Relaxed point defects in SrInF5 (C2/c)

Each is one defect in a periodic cell, named by the atoms that it adds and removes. Nearby atoms may have rearranged, and its site needn't be the most stable one. Unless it was free, the lattice is the bulk crystal's, which may come from another functional.

One Sr vacancy (F60In12Sr11), relaxed in r2SCAN:
83
Lattice="0.5554 0 -10.9802 -6.1189 -7.6156 -5.512 0 15.2312 0" pbc="T T T"
In -5.629 -1.204 -15.122
F -4.959 -6.66 -14.764
F -3.622 4.838 -13.786
F -5.642 2.828 -13.717
F -3.479 -4.849 -13.617
F -3.075 7.453 -13.564
F -4.6 -0.482 -13.152
In -1.501 1.232 -12.548
Sr -3.665 -2.68 -12.428
In -5.752 1.118 -12.366
F -3.627 1.875 -12.426
Sr -5.736 4.922 -12.277
Sr -1.48 4.9 -12.259
F -1.497 9.476 -12.262
F -5.717 -5.781 -12.161
In -3.651 8.887 -12.181
F -0.526 7.102 -11.584
F -4.568 7.037 -11.531
F -2.074 -0.259 -11.227
F -5.801 -2.845 -10.954
F -1.604 2.647 -11.016
F -3.649 4.69 -10.961
F 0.512 10.448 -11.002
F -3.708 -4.668 -10.901
F -1.545 12.403 -10.936
F -4.81 0.456 -10.455
F -2.737 8.166 -10.364
F 0.03 1.581 -9.854
F -1.687 5.722 -9.652
F -3.741 -1.901 -9.63
Sr -3.72 2.551 -9.592
In -3.766 6.412 -9.602
Sr -1.606 10.209 -9.555
F 0.47 13.475 -9.644
In -1.67 -1.28 -9.457
F -2.582 0.474 -8.757
F -4.824 8.083 -8.836
F -0.514 8.071 -8.759
F -3.813 -4.804 -8.258
F -5.97 2.77 -8.251
F -3.91 4.733 -8.286
F 0.349 4.926 -8.171
F -1.72 12.309 -8.167
F -1.767 2.817 -8.106
F -5.012 -0.54 -7.738
F -0.631 -0.544 -7.68
F -2.913 7.043 -7.67
In -1.732 1.148 -6.852
F -3.948 1.819 -6.853
Sr -1.741 4.93 -6.925
In -3.968 8.758 -6.918
F -1.756 9.446 -6.927
Sr -3.975 -2.702 -6.814
F -2.781 -0.579 -6.112
F -5.074 7.075 -6.103
F -0.685 7.073 -6.018
F -3.971 -4.831 -5.626
F -6.056 -2.724 -5.552
F -3.986 4.7 -5.579
F -1.904 2.802 -5.481
F 0.248 10.377 -5.489
F -1.816 12.33 -5.464
F -3.074 8.059 -5.052
F -5.184 0.462 -4.993
F -0.874 0.462 -4.942
In -4.049 6.354 -4.307
In -1.938 -1.203 -4.169
Sr -4.096 2.605 -4.187
F -4.02 -1.881 -4.119
Sr 0.199 2.631 -4.115
F -1.974 5.719 -4.113
In 0.198 6.444 -4.113
Sr -2.022 10.168 -4.129
F 0.21 13.298 -4.15
F -2.962 0.555 -3.398
F -0.895 8.081 -3.289
F -2.02 2.948 -2.806
F 0.08 4.771 -2.777
F -2.049 12.341 -2.791
F -1.1 -0.57 -2.262
F 0.002 1.823 -1.614
Sr 0.018 12.539 -1.458
In 0.048 8.732 -1.377
